Relaxed structures: Co3N

In Co3N, one Co atom in 18 was replaced by Mn, Fe or Zn. All runs used one cell of 24 atoms, in which the atoms and the lattice relaxed.

Mn substituting for Co in Co3N (P6322), 1 in 18, spin-polarized, relaxed in PBEsol:
24
Lattice="2.2317 3.8857 -4.2877 2.2313 -3.8741 -4.2773 -4.4613 0.0054 -4.2816" pbc="T T T"
Co -0.735 -1.245 -8.562
Co 1.456 0.021 -8.568
Co -0.725 1.267 -8.561
N -2.241 -1.288 -7.494
N 2.23 -1.271 -7.508
N 0.012 2.576 -7.49
Co -1.489 -2.61 -6.435
Co 0.73 -1.25 -6.426
Co -1.455 -0.006 -6.418
Co 3.016 0.003 -6.425
Co 0.728 1.265 -6.41
Co -1.493 2.624 -6.411
N -2.241 1.311 -5.36
N 0.003 -2.566 -5.342
N 2.238 1.288 -5.347
Co 1.508 -2.612 -4.279
Co -0.73 -1.25 -4.284
Mn -3.017 0.004 -4.278
Co 1.448 0.005 -4.279
Co -0.737 1.271 -4.282
Co 1.512 2.615 -4.288
Co 0.722 1.273 -2.165
Co 0.726 -1.268 -2.131
Co -1.448 0.023 -2.146

Mn substituting for Co in Co3N (P6322), 1 in 18, spin-polarized, relaxed in r2SCAN (doubtful):
24
Lattice="2.2769 3.9754 -4.3353 2.2591 -3.9319 -4.3053 -4.547 0.0063 -4.3261" pbc="T T T"
Co -0.755 1.329 -8.659
Co -0.739 -1.242 -8.614
Co 1.483 0.049 -8.638
N -2.276 -1.267 -7.577
N 2.229 -1.268 -7.578
N 0.044 2.595 -7.53
Co 3.089 0.049 -6.558
Co -1.532 -2.608 -6.496
Co -1.548 0.043 -6.463
Co 0.738 1.271 -6.464
Co -1.488 2.716 -6.476
Co 0.756 -1.288 -6.44
N -0.02 -2.631 -5.375
N 2.261 1.298 -5.402
N -2.258 1.426 -5.434
Co 1.507 2.644 -4.362
Co 1.518 -2.62 -4.328
Co -0.785 -1.269 -4.331
Mn -3.077 0.015 -4.322
Co 1.504 0.023 -4.323
Co -0.751 1.288 -4.327
Co 0.729 1.311 -2.159
Co 0.76 -1.333 -2.146
Co -1.506 -0.007 -2.15

Fe substituting for Co in Co3N (P6322), 1 in 18, spin-polarized, relaxed in PBEsol:
24
Lattice="2.2318 3.8773 -4.2807 2.2322 -3.8718 -4.2756 -4.4624 0.003 -4.2773" pbc="T T T"
Co -0.732 -1.26 -8.553
Co 1.455 0.012 -8.558
Co -0.725 1.269 -8.553
N -2.237 -1.288 -7.485
N 2.229 -1.278 -7.494
N 0.009 2.574 -7.48
Co -1.495 -2.613 -6.429
Co 0.73 -1.254 -6.416
Co -1.455 -0.007 -6.409
Co 3.015 0 -6.416
Co 0.727 1.26 -6.407
Co -1.497 2.618 -6.411
N -2.236 1.304 -5.356
N 0.002 -2.571 -5.343
N 2.235 1.285 -5.344
Co 1.509 -2.612 -4.279
Co -0.729 -1.256 -4.277
Fe -3.015 0 -4.276
Co 1.449 0.001 -4.274
Co -0.734 1.268 -4.28
Co 1.512 2.611 -4.279
Co 0.727 1.268 -2.154
Co 0.725 -1.263 -2.13
Co -1.451 0.018 -2.148

Fe substituting for Co in Co3N (P6322), 1 in 18, spin-polarized, relaxed in r2SCAN (doubtful):
24
Lattice="2.265 3.9566 -4.3115 2.2565 -3.9308 -4.2927 -4.5296 0.0055 -4.3063" pbc="T T T"
Co -0.738 -1.261 -8.589
Co 1.468 0.034 -8.595
Co -0.729 1.323 -8.63
N -2.268 -1.27 -7.531
N 2.241 -1.276 -7.548
N 0.041 2.583 -7.494
Co -1.519 -2.634 -6.497
Co 3.069 0.015 -6.494
Co -1.491 2.698 -6.459
Co 0.759 -1.276 -6.414
Co -1.509 0.021 -6.438
Co 0.736 1.272 -6.426
N 2.261 1.293 -5.372
N -2.255 1.388 -5.412
N -0.026 -2.624 -5.349
Co 1.535 -2.628 -4.329
Co -0.773 -1.269 -4.307
Fe -3.119 0.011 -4.311
Co 1.482 0.012 -4.3
Co -0.755 1.276 -4.3
Co 1.517 2.648 -4.327
Co -1.496 0.011 -2.157
Co 0.718 1.289 -2.166
Co 0.767 -1.309 -2.114

Fe substituting for Co in Co3N (P6322), 1 in 18, spin-polarized, relaxed in HSE06 (doubtful):
24
Lattice="2.4191 4.2407 -4.4968 2.3304 -4.0286 -4.3512 -4.8732 0.0294 -4.4886" pbc="T T T"
Co -1.021 -1.233 -8.854
Co 1.729 0.233 -8.885
Co -0.747 1.217 -8.925
N -2.721 -1.387 -7.785
N -0.231 2.794 -7.839
N 2.143 -1.298 -7.713
Co -1.564 -2.513 -6.664
Co -1.775 -0.002 -6.684
Co 3.077 0.095 -6.661
Co 0.885 1.642 -6.674
Co -1.819 3.101 -6.682
Co 0.553 -1.006 -6.609
N -2.302 1.528 -5.575
N 0.029 -2.573 -5.514
N 2.52 1.595 -5.547
Fe -3.125 0.069 -4.515
Co -0.692 1.205 -4.503
Co 1.683 -2.961 -4.427
Co -0.972 -1.336 -4.399
Co 1.763 0.14 -4.441
Co 1.473 2.808 -4.435
Co -1.693 -0.05 -2.28
Co 0.569 -1.075 -2.181
Co 0.941 1.543 -2.242

Zn substituting for Co in Co3N (P6322), 1 in 18, spin-polarized, relaxed in PBEsol:
24
Lattice="2.2371 3.9593 -4.3179 2.2334 -3.8671 -4.2363 -4.4698 0.043 -4.2768" pbc="T T T"
Co 1.469 0.099 -8.559
Co -0.737 -1.179 -8.544
Co -0.697 1.363 -8.548
N -2.259 -1.22 -7.462
N 2.212 -1.214 -7.489
N 0.133 2.568 -7.421
Co -1.423 2.762 -6.458
Co -1.511 -2.547 -6.406
Co 0.715 -1.22 -6.407
Co -1.489 0.06 -6.388
Co 3.035 0.057 -6.42
Co 0.747 1.265 -6.379
N -2.165 1.497 -5.465
N -0.02 -2.552 -5.329
N 2.257 1.325 -5.326
Co 1.471 -2.565 -4.258
Co -0.728 -1.212 -4.265
Zn -3.187 0.043 -4.3
Co 1.457 0.043 -4.25
Co -0.767 1.315 -4.295
Co 1.474 2.648 -4.314
Co -1.436 0.041 -2.159
Co 0.742 1.336 -2.177
Co 0.714 -1.296 -2.106

Zn substituting for Co in Co3N (P6322), 1 in 18, spin-polarized, relaxed in r2SCAN (doubtful):
24
Lattice="2.2749 3.9946 -4.3399 2.2649 -3.9303 -4.2874 -4.5546 0.0236 -4.3215" pbc="T T T"
Co -0.727 -1.216 -8.597
Co 1.49 0.081 -8.631
Co -0.738 1.369 -8.636
N 2.228 -1.25 -7.554
N -2.276 -1.255 -7.546
N 0.108 2.581 -7.485
Co -1.546 -2.591 -6.476
Co 3.098 0.064 -6.549
Co -1.455 2.754 -6.49
Co 0.755 -1.284 -6.445
Co -1.568 0.081 -6.445
Co 0.763 1.26 -6.448
N -2.223 1.493 -5.455
N -0.029 -2.612 -5.382
N 2.28 1.299 -5.391
Co 1.48 2.617 -4.365
Co 1.495 -2.571 -4.327
Co -0.788 -1.231 -4.332
Zn -3.294 0.02 -4.327
Co 1.514 0.032 -4.296
Co -0.738 1.287 -4.344
Co -1.507 -0.008 -2.15
Co 0.758 1.339 -2.162
Co 0.765 -1.338 -2.13
